Relaxed structures from a DFT study of gaseous HfMeF; name: fluoro(methyl)hafnium

They can include metastable forms and fragments. An ion may have rearranged or come apart. Learned potentials proposed many of the starting structures.

The neutral form of HfMeF (1 C, 1 F, 3 H and 1 Hf atoms, singlet), relaxed in ωB97X-D3(BJ):
6
pbc="F F F"
Hf 0.915 -0.972 -0.646
C -0.326 0.656 0.057
H -0.954 0.934 -0.807
H 0.367 1.494 0.243
H -0.972 0.544 0.93
F 0.97 -2.655 0.223

The cation of HfMeF (1 C, 1 F, 3 H and 1 Hf atoms, charge +1, doublet), relaxed in ωB97X-D3(BJ):
6
pbc="F F F"
Hf 1.275 -0.854 -0.297
C -0.212 0.622 0.021
H -0.998 0.53 -0.74
H 0.22 1.63 -0.042
H -0.678 0.497 1.005
F 0.393 -2.426 0.053

The anion of HfMeF (1 C, 1 F, 3 H and 1 Hf atoms, charge -1, doublet), relaxed in ωB97X-D3(BJ):
6
pbc="F F F"
Hf 0.902 -1.011 -0.597
C -0.378 0.704 0.097
H -1.01 0.96 -0.775
H 0.324 1.547 0.24
H -1.022 0.637 0.982
F 1.183 -2.837 0.052
